Relaxed structures from a DFT study of Ga on Ir's site at the 1/2⟨110⟩ 60° dislocation in Ir (Fm-3m)

They can include metastable forms and reference structures, such as a clean host or a free molecule. Learned potentials proposed many of the starting structures, and made any amorphous part.

The defect in the dipole's cell (GaIr629), relaxed in PBEsol with the first 429 atoms held:
630
Lattice="41.2196 0 -0.6772 1.2199 26.5685 0.7014 0 0 8.1259" pbc="T T T"
Ir 34.02 0.874 -0.262
Ir 29.19 1.041 -0.292
Ir 24.336 1.26 -0.314
Ir 38.848 0.854 -0.192
Ir 35.643 3.057 -0.193
Ir 30.854 3.17 -0.224
Ir 26.027 3.374 -0.24
Ir 32.51 5.323 -0.163
Ir 27.737 5.492 -0.171
Ir 22.82 5.698 -0.175
Ir 40.429 3.069 -0.131
Ir 37.247 5.254 -0.142
Ir 34.148 7.5 -0.118
Ir 38.822 7.468 -0.115
Ir 29.502 7.641 -0.119
Ir 24.94 7.872 -0.109
Ir 20.484 8.04 -0.073
Ir 35.735 9.694 -0.085
Ir 40.367 9.702 -0.11
Ir 31.114 9.81 -0.072
Ir 26.536 10.019 -0.053
Ir 37.292 11.902 -0.063
Ir 38.824 14.131 -0.053
Ir 40.341 16.377 -0.074
Ir 41.806 18.627 -0.056
Ir 16.011 7.983 0.024
Ir 32.693 11.983 -0.032
Ir 28.119 12.183 -0.007
Ir 34.266 14.157 0.003
Ir 29.71 14.351 0.036
Ir 35.823 16.353 0.028
Ir 31.289 16.51 0.081
Ir 37.31 18.581 0.092
Ir 32.864 18.65 0.14
Ir 28.342 18.902 0.157
Ir 35.217 20.875 0.216
Ir 30.177 21.048 0.21
Ir 11.497 7.925 0.259
Ir 40.238 20.882 0.269
Ir 36.831 23.016 0.337
Ir 31.897 23.159 0.285
Ir 27.056 23.379 0.269
Ir 28.732 25.497 0.338
Ir 8.376 9.992 0.387
Ir 5.27 12.09 0.448
Ir 6.76 14.384 0.36
Ir 3.665 16.476 0.445
Ir 38.463 25.213 0.425
Ir 33.594 25.281 0.363
Ir 2.274 7.549 0.544
Ir 6.922 7.704 0.468
Ir 3.773 9.811 0.503
Ir 2.172 14.21 0.516
Ir 41.779 23.073 0.463
Ir 2.463 0.949 0.604
Ir 3.997 3.19 0.607
Ir 0.762 5.301 0.563
Ir 5.506 5.436 0.586
Ir 0.671 11.952 0.553
Ir 7.292 1.122 0.678
Ir 8.803 3.365 0.669
Ir 10.305 5.602 0.677
Ir 13.699 3.519 0.879
Ir 21.9 1.357 1.022
Ir 18.641 3.585 1.041
Ir 36.431 0.846 1.119
Ir 31.609 0.943 1.074
Ir 26.766 1.15 1.052
Ir 33.252 3.097 1.143
Ir 28.447 3.265 1.122
Ir 23.597 3.489 1.104
Ir 15.245 5.711 1.092
Ir 38.034 3.048 1.187
Ir 34.88 5.274 1.2
Ir 39.614 5.263 1.228
Ir 30.131 5.398 1.186
Ir 25.317 5.599 1.183
Ir 20.22 5.746 1.175
Ir 36.484 7.469 1.239
Ir 41.159 7.496 1.235
Ir 31.819 7.558 1.235
Ir 27.206 7.746 1.238
Ir 18.258 8.008 1.315
Ir 22.705 7.995 1.259
Ir 33.421 9.737 1.276
Ir 38.051 9.682 1.26
Ir 28.818 9.905 1.289
Ir 24.265 10.141 1.319
Ir 34.992 11.925 1.309
Ir 39.591 11.913 1.266
Ir 30.401 12.073 1.334
Ir 36.546 14.123 1.334
Ir 41.104 14.159 1.255
Ir 38.084 16.353 1.338
Ir 3.972 20.985 1.343
Ir 2.131 25.277 1.271
Ir 25.842 12.299 1.363
Ir 31.987 14.239 1.375
Ir 27.432 14.466 1.405
Ir 33.558 16.403 1.414
Ir 39.549 18.618 1.397
Ir 5.482 23.209 1.39
Ir 6.988 25.452 1.382
Ir 13.752 7.978 1.495
Ir 29.015 16.632 1.451
Ir 35.088 18.574 1.476
Ir 30.62 18.785 1.506
Ir 32.638 20.94 1.566
Ir 37.769 20.859 1.583
Ir 27.77 21.151 1.564
Ir 29.471 23.274 1.63
Ir 9.222 7.81 1.74
Ir 10.664 10.097 1.656
Ir 7.565 12.187 1.735
Ir 5.95 16.577 1.71
Ir 39.316 23.04 1.737
Ir 34.341 23.053 1.656
Ir 36.027 25.218 1.743
Ir 31.159 25.386 1.703
Ir 26.309 25.604 1.682
Ir 6.079 9.893 1.807
Ir 4.466 14.286 1.794
Ir 40.907 25.24 1.843
Ir 0.049 0.886 1.904
Ir 1.602 3.119 1.934
Ir 3.131 5.362 1.928
Ir 4.603 7.618 1.871
Ir 1.461 9.747 1.895
Ir 2.972 12.011 1.86
Ir 1.386 16.41 1.887
Ir 2.84 18.652 1.851
Ir 4.875 1.031 1.997
Ir 6.399 3.274 1.99
Ir 7.892 5.521 1.958
Ir 11.224 3.461 2.081
Ir 16.165 3.555 2.34
Ir 12.782 5.647 2.277
Ir 34.02 0.874 2.447
Ir 29.19 1.041 2.416
Ir 24.336 1.26 2.395
Ir 21.138 3.581 2.435
Ir 1.477 20.935 2.418
Ir 38.848 0.854 2.517
Ir 35.643 3.057 2.515
Ir 30.854 3.17 2.485
Ir 26.027 3.374 2.469
Ir 32.51 5.323 2.546
Ir 27.737 5.492 2.538
Ir 17.706 5.741 2.507
Ir 22.82 5.698 2.534
Ir 40.429 3.069 2.577
Ir 37.247 5.254 2.567
Ir 34.148 7.5 2.59
Ir 38.822 7.468 2.594
Ir 29.502 7.641 2.589
Ir 24.94 7.872 2.6
Ir 20.484 8.04 2.636
Ir 35.735 9.694 2.624
Ir 40.367 9.702 2.598
Ir 31.114 9.81 2.636
Ir 37.292 11.902 2.645
Ir 40.341 16.377 2.635
Ir 16.011 7.983 2.732
Ir 26.536 10.019 2.656
Ir 32.693 11.983 2.677
Ir 28.119 12.183 2.702
Ir 38.824 14.131 2.655
Ir 34.266 14.157 2.712
Ir 29.71 14.351 2.745
Ir 35.823 16.353 2.737
Ir 41.806 18.627 2.653
Ir 3.046 23.114 2.665
Ir 4.559 25.355 2.693
Ir 31.289 16.51 2.79
Ir 37.31 18.581 2.8
Ir 32.864 18.65 2.849
Ir 28.342 18.902 2.866
Ir 35.217 20.875 2.925
Ir 30.177 21.048 2.919
Ir 11.497 7.925 2.968
Ir 40.238 20.882 2.977
Ir 36.831 23.016 3.045
Ir 31.897 23.159 2.993
Ir 27.056 23.379 2.977
Ir 28.732 25.497 3.046
Ir 8.376 9.992 3.096
Ir 6.76 14.384 3.069
Ir 5.106 18.754 3.079
Ir 38.463 25.213 3.134
Ir 33.594 25.281 3.072
Ir 6.922 7.704 3.177
Ir 3.773 9.811 3.212
Ir 5.27 12.09 3.156
Ir 2.172 14.21 3.225
Ir 3.665 16.476 3.154
Ir 41.779 23.073 3.171
Ir 2.463 0.949 3.312
Ir 3.997 3.19 3.316
Ir 0.762 5.301 3.272
Ir 5.506 5.436 3.295
Ir 2.274 7.549 3.253
Ir 0.671 11.952 3.262
Ir 7.292 1.122 3.386
Ir 8.803 3.365 3.377
Ir 10.305 5.602 3.386
Ir 13.699 3.519 3.587
Ir 21.9 1.357 3.731
Ir 18.641 3.585 3.749
Ir 36.431 0.846 3.828
Ir 31.609 0.943 3.783
Ir 26.766 1.15 3.761
Ir 28.447 3.265 3.831
Ir 23.597 3.489 3.813
Ir 15.245 5.711 3.801
Ir 38.034 3.048 3.895
Ir 33.252 3.097 3.852
Ir 34.88 5.274 3.908
Ir 39.614 5.263 3.937
Ir 30.131 5.398 3.894
Ir 25.317 5.599 3.892
Ir 20.22 5.746 3.883
Ir 36.484 7.469 3.947
Ir 41.159 7.496 3.944
Ir 31.819 7.558 3.943
Ir 27.206 7.746 3.947
Ir 18.258 8.008 4.023
Ir 22.705 7.995 3.968
Ir 33.421 9.737 3.985
Ir 38.051 9.682 3.968
Ir 28.818 9.905 3.998
Ir 24.265 10.141 4.028
Ir 34.992 11.925 4.018
Ir 39.591 11.913 3.974
Ir 30.401 12.073 4.043
Ir 36.546 14.123 4.043
Ir 41.104 14.159 3.963
Ir 38.084 16.353 4.047
Ir 2.131 25.277 3.98
Ir 25.842 12.299 4.071
Ir 31.987 14.239 4.084
Ir 27.432 14.466 4.114
Ir 33.558 16.403 4.122
Ir 39.549 18.618 4.106
Ir 3.972 20.985 4.051
Ir 5.482 23.209 4.098
Ir 6.988 25.452 4.091
Ir 13.752 7.978 4.203
Ir 29.015 16.632 4.16
Ir 35.088 18.574 4.184
Ir 30.62 18.785 4.215
Ir 32.638 20.94 4.275
Ir 37.769 20.859 4.292
Ir 27.77 21.151 4.273
Ir 29.471 23.274 4.339
Ir 9.222 7.81 4.449
Ir 10.664 10.097 4.365
Ir 7.565 12.187 4.444
Ir 5.95 16.577 4.419
Ir 39.316 23.04 4.446
Ir 34.341 23.053 4.365
Ir 31.159 25.386 4.411
Ir 26.309 25.604 4.39
Ir 6.079 9.893 4.516
Ir 4.466 14.286 4.503
Ir 36.027 25.218 4.452
Ir 0.049 0.886 4.613
Ir 1.602 3.119 4.642
Ir 3.131 5.362 4.637
Ir 4.603 7.618 4.579
Ir 1.461 9.747 4.604
Ir 2.972 12.011 4.569
Ir 1.386 16.41 4.595
Ir 2.84 18.652 4.56
Ir 40.907 25.24 4.552
Ir 4.875 1.031 4.705
Ir 6.399 3.274 4.699
Ir 7.892 5.521 4.667
Ir 11.224 3.461 4.79
Ir 16.165 3.555 5.048
Ir 12.782 5.647 4.985
Ir 29.19 1.041 5.125
Ir 24.336 1.26 5.103
Ir 21.138 3.581 5.144
Ir 1.477 20.935 5.127
Ir 34.02 0.874 5.156
Ir 38.848 0.854 5.226
Ir 35.643 3.057 5.224
Ir 30.854 3.17 5.194
Ir 26.027 3.374 5.178
Ir 27.737 5.492 5.246
Ir 17.706 5.741 5.216
Ir 22.82 5.698 5.243
Ir 40.429 3.069 5.286
Ir 32.51 5.323 5.254
Ir 37.247 5.254 5.275
Ir 34.148 7.5 5.299
Ir 38.822 7.468 5.302
Ir 29.502 7.641 5.298
Ir 24.94 7.872 5.308
Ir 20.484 8.04 5.344
Ir 35.735 9.694 5.333
Ir 40.367 9.702 5.307
Ir 31.114 9.81 5.345
Ir 40.341 16.377 5.343
Ir 16.011 7.983 5.441
Ir 26.536 10.019 5.365
Ir 37.292 11.902 5.354
Ir 32.693 11.983 5.385
Ir 28.119 12.183 5.411
Ir 38.824 14.131 5.364
Ir 34.266 14.157 5.42
Ir 35.823 16.353 5.446
Ir 41.806 18.627 5.361
Ir 3.046 23.114 5.374
Ir 4.559 25.355 5.402
Ir 29.71 14.351 5.454
Ir 31.289 16.51 5.499
Ir 37.31 18.581 5.509
Ir 32.864 18.65 5.557
Ir 28.342 18.902 5.574
Ir 35.217 20.875 5.634
Ir 30.177 21.048 5.628
Ir 11.497 7.925 5.676
Ir 40.238 20.882 5.686
Ir 31.897 23.159 5.702
Ir 27.056 23.379 5.686
Ir 8.376 9.992 5.804
Ir 6.76 14.384 5.778
Ir 5.106 18.754 5.788
Ir 36.831 23.016 5.754
Ir 38.463 25.213 5.842
Ir 33.594 25.281 5.78
Ir 28.732 25.497 5.755
Ir 6.922 7.704 5.885
Ir 3.773 9.811 5.921
Ir 5.27 12.09 5.865
Ir 2.172 14.21 5.933
Ir 3.665 16.476 5.862
Ir 41.779 23.073 5.88
Ir 2.463 0.949 6.021
Ir 3.997 3.19 6.024
Ir 0.762 5.301 5.981
Ir 5.506 5.436 6.003
Ir 2.274 7.549 5.961
Ir 0.671 11.952 5.971
Ir 7.292 1.122 6.095
Ir 8.803 3.365 6.086
Ir 10.305 5.602 6.094
Ir 13.699 3.519 6.296
Ir 21.9 1.357 6.439
Ir 36.431 0.846 6.537
Ir 31.609 0.943 6.492
Ir 26.766 1.15 6.47
Ir 28.447 3.265 6.539
Ir 23.597 3.489 6.521
Ir 18.641 3.585 6.458
Ir 15.245 5.711 6.509
Ir 38.034 3.048 6.604
Ir 33.252 3.097 6.561
Ir 34.88 5.274 6.617
Ir 39.614 5.263 6.645
Ir 30.131 5.398 6.603
Ir 25.317 5.599 6.6
Ir 20.22 5.746 6.592
Ir 36.484 7.469 6.656
Ir 41.159 7.496 6.652
Ir 31.819 7.558 6.652
Ir 27.206 7.746 6.655
Ir 18.258 8.008 6.732
Ir 22.705 7.995 6.677
Ir 33.421 9.737 6.694
Ir 38.051 9.682 6.677
Ir 28.818 9.905 6.707
Ir 24.265 10.141 6.737
Ir 34.992 11.925 6.726
Ir 39.591 11.913 6.683
Ir 41.104 14.159 6.672
Ir 2.131 25.277 6.689
Ir 30.401 12.073 6.752
Ir 25.842 12.299 6.78
Ir 36.546 14.123 6.752
Ir 31.987 14.239 6.792
Ir 27.432 14.466 6.823
Ir 33.558 16.403 6.831
Ir 38.084 16.353 6.755
Ir 39.549 18.618 6.814
Ir 3.972 20.985 6.76
Ir 5.482 23.209 6.807
Ir 6.988 25.452 6.799
Ir 13.752 7.978 6.912
Ir 29.015 16.632 6.869
Ir 35.088 18.574 6.893
Ir 30.62 18.785 6.923
Ir 32.638 20.94 6.983
Ir 37.769 20.859 7.001
Ir 27.77 21.151 6.981
Ir 29.471 23.274 7.048
Ir 10.664 10.097 7.074
Ir 5.95 16.577 7.128
Ir 34.341 23.053 7.074
Ir 31.159 25.386 7.12
Ir 26.309 25.604 7.099
Ir 9.222 7.81 7.158
Ir 6.079 9.893 7.224
Ir 7.565 12.187 7.153
Ir 4.466 14.286 7.211
Ir 39.316 23.04 7.155
Ir 36.027 25.218 7.16
Ir 0.049 0.886 7.322
Ir 3.131 5.362 7.346
Ir 4.603 7.618 7.288
Ir 1.461 9.747 7.313
Ir 2.972 12.011 7.277
Ir 1.386 16.41 7.304
Ir 2.84 18.652 7.269
Ir 40.907 25.24 7.261
Ir 4.875 1.031 7.414
Ir 1.602 3.119 7.351
Ir 6.399 3.274 7.407
Ir 7.892 5.521 7.376
Ir 11.224 3.461 7.498
Ir 12.782 5.647 7.694
Ir 16.165 3.555 7.757
Ir 1.477 20.935 7.836
Ir 21.138 3.581 7.852
Ir 17.706 5.741 7.925
Ir 3.046 23.114 8.083
Ir 4.559 25.355 8.11
Ir 5.106 18.754 8.497
Ir 21.997 10.23 -0.011
Ir 23.564 12.403 0.024
Ir 17.475 10.245 0.074
Ir 19.002 12.498 0.07
Ir 25.146 14.57 0.064
Ir 15.953 14.685 0.139
Ir 20.554 14.696 0.09
Ir 26.727 16.74 0.108
Ir 22.119 16.886 0.119
Ir 12.946 10.178 0.213
Ir 14.444 12.432 0.158
Ir 11.352 14.57 0.23
Ir 23.701 19.074 0.159
Ir 25.383 21.24 0.206
Ir 9.859 12.287 0.304
Ir 23.893 25.695 0.314
Ir 12.146 1.303 0.774
Ir 17.029 1.387 0.948
Ir 19.732 10.26 1.377
Ir 21.284 12.468 1.397
Ir 22.851 14.65 1.431
Ir 15.215 10.219 1.49
Ir 16.724 12.464 1.462
Ir 13.652 14.637 1.535
Ir 18.253 14.698 1.463
Ir 24.428 16.827 1.468
Ir 15.175 16.899 1.517
Ir 19.8 16.923 1.479
Ir 12.033 19.035 1.536
Ir 26.036 19 1.512
Ir 16.708 19.13 1.514
Ir 21.389 19.122 1.51
Ir 8.787 21.142 1.481
Ir 13.541 21.284 1.503
Ir 18.266 21.345 1.535
Ir 10.291 23.388 1.457
Ir 15.077 23.529 1.514
Ir 11.819 25.63 1.455
Ir 12.153 12.371 1.579
Ir 9.053 14.483 1.645
Ir 10.544 16.766 1.585
Ir 7.399 18.868 1.625
Ir 23.009 21.308 1.555
Ir 24.653 23.468 1.613
Ir 19.866 23.556 1.58
Ir 16.653 25.745 1.566
Ir 21.483 25.75 1.647
Ir 9.719 1.218 2.072
Ir 14.584 1.354 2.225
Ir 19.47 1.398 2.348
Ir 21.997 10.23 2.698
Ir 23.564 12.403 2.733
Ir 17.475 10.245 2.783
Ir 19.005 12.481 2.778
Ir 25.146 14.57 2.772
Ir 15.953 14.681 2.848
Ir 20.549 14.697 2.799
Ir 26.727 16.741 2.816
Ir 17.488 16.912 2.845
Ir 22.116 16.891 2.828
Ir 6.396 21.055 2.808
Ir 11.168 21.219 2.849
Ir 7.888 23.301 2.78
Ir 12.69 23.463 2.838
Ir 9.407 25.544 2.773
Ir 12.945 10.177 2.922
Ir 14.444 12.429 2.866
Ir 11.349 14.569 2.938
Ir 12.856 16.839 2.897
Ir 9.708 18.96 2.924
Ir 14.368 19.092 2.874
Ir 19.05 19.142 2.862
Ir 23.718 19.074 2.868
Ir 25.382 21.241 2.915
Ir 15.904 21.339 2.871
Ir 20.639 21.343 2.9
Ir 17.474 23.555 2.905
Ir 14.232 25.704 2.858
Ir 9.859 12.286 3.013
Ir 8.243 16.679 2.994
Ir 22.26 23.53 2.952
Ir 23.893 25.696 3.022
Ir 19.07 25.764 2.969
Ir 12.146 1.304 3.485
Ir 17.028 1.386 3.657
Ir 19.733 10.259 4.088
Ir 21.284 12.47 4.106
Ir 22.851 14.65 4.139
Ir 15.216 10.218 4.199
Ir 16.726 12.469 4.17
Ir 13.647 14.628 4.242
Ir 18.25 14.704 4.174
Ir 24.427 16.827 4.177
Ir 15.165 16.881 4.221
Ir 19.795 16.926 4.19
Ir 12.038 19.033 4.243
Ir 26.036 19.001 4.222
Ga 16.709 19.14 4.217
Ir 21.382 19.124 4.22
Ir 8.79 21.141 4.19
Ir 13.546 21.28 4.214
Ir 18.28 21.364 4.24
Ir 10.291 23.388 4.165
Ir 15.083 23.524 4.223
Ir 11.821 25.629 4.164
Ir 12.156 12.378 4.287
Ir 10.547 16.769 4.292
Ir 7.398 18.868 4.335
Ir 23.005 21.306 4.263
Ir 24.653 23.468 4.322
Ir 19.875 23.565 4.289
Ir 16.652 25.742 4.274
Ir 9.054 14.483 4.354
Ir 21.477 25.744 4.355
Ir 9.719 1.218 4.78
Ir 14.584 1.354 4.934
Ir 19.469 1.398 5.056
Ir 21.997 10.23 5.406
Ir 23.564 12.403 5.442
Ir 17.474 10.245 5.491
Ir 19.005 12.481 5.485
Ir 25.146 14.57 5.481
Ir 20.549 14.697 5.508
Ir 26.727 16.741 5.525
Ir 22.115 16.891 5.537
Ir 6.396 21.055 5.516
Ir 7.888 23.301 5.489
Ir 12.689 23.463 5.546
Ir 9.407 25.544 5.481
Ir 12.945 10.178 5.63
Ir 14.444 12.428 5.577
Ir 11.349 14.569 5.649
Ir 15.953 14.682 5.555
Ir 12.856 16.839 5.604
Ir 17.486 16.917 5.553
Ir 9.708 18.96 5.631
Ir 14.365 19.093 5.581
Ir 19.05 19.143 5.571
Ir 23.718 19.074 5.575
Ir 11.169 21.219 5.558
Ir 25.382 21.241 5.624
Ir 15.902 21.342 5.582
Ir 20.639 21.344 5.607
Ir 17.474 23.555 5.612
Ir 14.232 25.703 5.565
Ir 9.858 12.286 5.721
Ir 8.243 16.679 5.702
Ir 22.261 23.53 5.664
Ir 23.893 25.696 5.731
Ir 19.07 25.764 5.68
Ir 12.147 1.303 6.194
Ir 17.028 1.387 6.366
Ir 19.732 10.26 6.798
Ir 21.284 12.468 6.815
Ir 22.851 14.65 6.847
Ir 15.215 10.218 6.907
Ir 16.725 12.463 6.878
Ir 13.652 14.637 6.949
Ir 18.252 14.699 6.882
Ir 24.428 16.827 6.885
Ir 15.176 16.899 6.924
Ir 19.799 16.924 6.901
Ir 26.035 19.001 6.933
Ir 16.707 19.132 6.923
Ir 21.388 19.122 6.928
Ir 8.787 21.143 6.898
Ir 13.54 21.284 6.926
Ir 18.266 21.346 6.943
Ir 10.291 23.388 6.873
Ir 15.077 23.529 6.932
Ir 11.819 25.63 6.872
Ir 12.153 12.371 6.997
Ir 10.545 16.766 7.001
Ir 7.4 18.868 7.046
Ir 12.031 19.035 6.954
Ir 23.01 21.308 6.971
Ir 24.653 23.468 7.03
Ir 19.866 23.556 6.995
Ir 16.654 25.746 6.982
Ir 9.054 14.484 7.062
Ir 21.483 25.749 7.065
Ir 9.719 1.217 7.489
Ir 14.581 1.354 7.642
Ir 19.469 1.397 7.765
Ir 6.396 21.055 8.225
Ir 7.887 23.302 8.198
Ir 9.407 25.544 8.19
Ir 12.859 16.841 8.314
Ir 17.488 16.923 8.264
Ir 9.724 18.96 8.339
Ir 14.372 19.097 8.289
Ir 19.043 19.139 8.28
Ir 11.164 21.223 8.266
Ir 15.902 21.331 8.288
Ir 20.636 21.341 8.316
Ir 12.683 23.464 8.255
Ir 17.473 23.552 8.322
Ir 14.24 25.688 8.276
Ir 8.243 16.68 8.411
Ir 22.257 23.529 8.371
Ir 19.069 25.761 8.387

The defect in the perfect supercell (GaIr242), relaxed in PBEsol with the first 39 atoms held:
243
Lattice="21.1117 0 1.3543 11.7287 19.9043 1.3543 0 0 8.1259" pbc="T T T"
Ir 7.037 6.635 1.354
Ir 8.601 8.846 1.354
Ir 7.819 4.423 2.709
Ir 9.383 6.635 2.709
Ir 6.255 8.846 2.709
Ir 10.947 8.846 2.709
Ir 17.202 11.058 2.709
Ir 21.894 11.058 2.709
Ir 18.766 13.27 2.709
Ir 20.33 15.481 2.709
Ir 7.037 6.635 4.063
Ir 8.601 8.846 4.063
Ir 19.548 11.058 4.063
Ir 24.239 11.058 4.063
Ir 21.112 13.27 4.063
Ir 7.819 4.423 5.417
Ir 9.383 6.635 5.417
Ir 6.255 8.846 5.417
Ir 10.947 8.846 5.417
Ir 17.202 11.058 5.417
Ir 21.894 11.058 5.417
Ir 18.766 13.27 5.417
Ir 20.33 15.481 5.417
Ir 7.037 6.635 6.772
Ir 8.601 8.846 6.772
Ir 19.548 11.058 6.772
Ir 24.239 11.058 6.772
Ir 21.112 13.27 6.772
Ir 7.819 4.423 8.126
Ir 9.383 6.635 8.126
Ir 6.255 8.846 8.126
Ir 10.947 8.846 8.126
Ir 17.202 11.058 8.126
Ir 21.894 11.058 8.126
Ir 18.766 13.27 8.126
Ir 20.33 15.481 8.126
Ir 19.548 11.058 9.48
Ir 24.239 11.058 9.48
Ir 21.112 13.27 9.48
Ir 0.009 0.001 0.001
Ir 2.353 0 1.355
Ir 7.036 0 1.355
Ir 11.725 -0.001 1.354
Ir 16.41 -0.001 1.354
Ir 3.912 2.214 1.353
Ir 8.601 2.211 1.354
Ir 13.294 2.21 1.354
Ir 17.981 2.218 1.355
Ir 5.474 4.424 1.354
Ir 10.165 4.423 1.355
Ir 14.858 4.422 1.354
Ir 11.729 6.634 1.355
Ir 16.419 6.638 1.353
Ir 13.293 8.845 1.353
Ir 10.165 11.057 1.355
Ir 14.855 11.059 1.354
Ir 11.73 13.266 1.354
Ir 13.291 15.482 1.354
Ir 4.678 0 2.709
Ir 9.383 -0.001 2.71
Ir 14.068 0 2.709
Ir 18.768 0 2.699
Ir 1.562 2.209 2.708
Ir 6.256 2.211 2.708
Ir 10.945 2.212 2.709
Ir 15.64 2.209 2.711
Ir 20.324 2.203 2.703
Ir 3.127 4.422 2.708
Ir 12.511 4.423 2.708
Ir 17.199 4.429 2.71
Ir 21.893 4.422 2.707
Ir 4.691 6.635 2.709
Ir 14.074 6.636 2.709
Ir 18.767 6.637 2.707
Ir 23.458 6.635 2.709
Ir 15.639 8.845 2.71
Ir 20.33 8.847 2.709
Ir 25.021 8.846 2.709
Ir 7.818 11.057 2.709
Ir 12.51 11.059 2.71
Ir 26.584 11.057 2.708
Ir 9.381 13.266 2.708
Ir 14.075 13.268 2.709
Ir 23.457 13.269 2.709
Ir 28.15 13.267 2.71
Ir 10.949 15.475 2.709
Ir 15.638 15.482 2.708
Ir 25.019 15.48 2.71
Ir 29.713 15.48 2.708
Ir 12.508 17.694 2.712
Ir 17.203 17.692 2.709
Ir 21.893 17.692 2.709
Ir 26.585 17.693 2.708
Ir 31.278 17.684 2.709
Ir 2.353 0 4.062
Ir 7.037 0 4.061
Ir 11.742 -0.001 4.062
Ir 16.422 0.002 4.061
Ir 3.912 2.214 4.063
Ir 8.601 2.212 4.063
Ir 13.29 2.215 4.062
Ir 17.982 2.208 4.063
Ir 5.474 4.423 4.063
Ir 10.165 4.424 4.063
Ir 14.851 4.423 4.063
Ir 19.546 4.42 4.062
Ir 11.728 6.636 4.063
Ir 16.425 6.622 4.063
Ir 21.111 6.634 4.062
Ir 13.291 8.847 4.063
Ir 17.983 8.847 4.063
Ir 22.676 8.847 4.063
Ir 10.166 11.057 4.063
Ir 14.857 11.057 4.063
Ir 11.724 13.282 4.063
Ir 16.421 13.268 4.063
Ir 25.803 13.268 4.064
Ir 13.297 15.48 4.063
Ir 17.984 15.48 4.063
Ir 22.675 15.481 4.063
Ir 27.368 15.482 4.061
Ir 14.858 17.689 4.064
Ir 19.548 17.692 4.063
Ir 24.237 17.69 4.063
Ir 28.936 17.701 4.059
Ir 11.726 19.902 4.064
Ir 0.01 0.001 5.417
Ir 4.695 0.001 5.418
Ir 9.385 0 5.416
Ir 14.068 -0.001 5.416
Ir 18.764 -0.001 5.427
Ir 1.564 2.211 5.418
Ir 6.256 2.212 5.417
Ir 10.945 2.212 5.417
Ir 15.641 2.21 5.414
Ir 20.324 2.203 5.421
Ir 3.13 4.424 5.416
Ir 12.511 4.422 5.418
Ir 17.2 4.429 5.416
Ir 21.893 4.422 5.419
Ir 4.692 6.635 5.417
Ir 14.074 6.636 5.417
Ir 18.768 6.638 5.418
Ir 23.457 6.635 5.416
Ir 15.639 8.845 5.415
Ir 20.33 8.848 5.417
Ir 25.021 8.846 5.417
Ir 7.819 11.057 5.417
Ir 12.51 11.059 5.416
Ir 26.584 11.057 5.418
Ir 9.382 13.267 5.418
Ir 14.075 13.268 5.417
Ir 23.457 13.27 5.417
Ir 28.149 13.27 5.418
Ir 10.95 15.475 5.416
Ir 15.638 15.481 5.418
Ir 25.023 15.481 5.418
Ir 29.714 15.484 5.418
Ir 12.509 17.695 5.415
Ir 17.204 17.692 5.417
Ir 21.893 17.693 5.418
Ir 26.587 17.695 5.418
Ir 31.278 17.696 5.417
Ir 2.348 0.001 6.772
Ir 7.036 0 6.772
Ir 11.726 -0.001 6.772
Ir 16.411 -0.001 6.771
Ir 3.909 2.212 6.771
Ir 8.601 2.211 6.771
Ir 13.295 2.21 6.771
Ir 17.982 2.22 6.77
Ir 5.474 4.424 6.771
Ir 10.164 4.423 6.771
Ir 14.858 4.422 6.772
Ir 19.548 4.424 6.772
Ir 11.729 6.634 6.771
Ir 16.419 6.638 6.772
Ir 21.111 6.637 6.77
Ir 13.293 8.845 6.772
Ir 17.984 8.847 6.771
Ir 22.677 8.847 6.772
Ir 10.164 11.057 6.772
Ir 14.856 11.059 6.772
Ir 11.73 13.266 6.773
Ir 16.42 13.27 6.771
Ir 25.803 13.269 6.771
Ir 13.291 15.482 6.771
Ir 17.983 15.481 6.771
Ir 22.675 15.48 6.772
Ir 27.368 15.482 6.773
Ir 14.854 17.694 6.772
Ir 19.548 17.693 6.772
Ir 24.237 17.69 6.772
Ir 28.937 17.701 6.778
Ir 4.695 0 8.125
Ir 9.384 0 8.125
Ir 14.072 -0.002 8.126
Ga 18.766 0 8.126
Ir 1.564 2.212 8.124
Ir 6.256 2.212 8.125
Ir 10.948 2.212 8.126
Ir 15.645 2.208 8.125
Ir 20.335 2.218 8.124
Ir 3.13 4.424 8.127
Ir 12.51 4.423 8.125
Ir 17.204 4.425 8.126
Ir 21.899 4.431 8.126
Ir 4.692 6.636 8.125
Ir 14.074 6.634 8.126
Ir 18.766 6.634 8.126
Ir 23.454 6.629 8.125
Ir 15.639 8.846 8.126
Ir 20.33 8.847 8.126
Ir 25.02 8.845 8.126
Ir 7.819 11.057 8.126
Ir 12.51 11.058 8.126
Ir 26.586 11.059 8.126
Ir 9.383 13.27 8.126
Ir 14.075 13.27 8.126
Ir 23.457 13.268 8.127
Ir 28.15 13.267 8.125
Ir 10.945 15.48 8.126
Ir 15.639 15.481 8.126
Ir 25.019 15.48 8.125
Ir 29.713 15.481 8.127
Ir 12.504 17.697 8.127
Ir 17.201 17.692 8.126
Ir 21.893 17.692 8.127
Ir 26.585 17.692 8.128
Ir 31.28 17.687 8.125
Ir 19.548 4.423 9.479
Ir 21.111 6.637 9.481
Ir 17.985 8.847 9.48
Ir 22.674 8.845 9.48
Ir 16.42 13.27 9.481
Ir 25.807 13.275 9.481
Ir 17.985 15.482 9.481
Ir 22.675 15.48 9.481
Ir 27.362 15.473 9.48
Ir 14.854 17.694 9.481
Ir 19.548 17.694 9.481
Ir 24.241 17.692 9.48
Ir 28.926 17.686 9.482
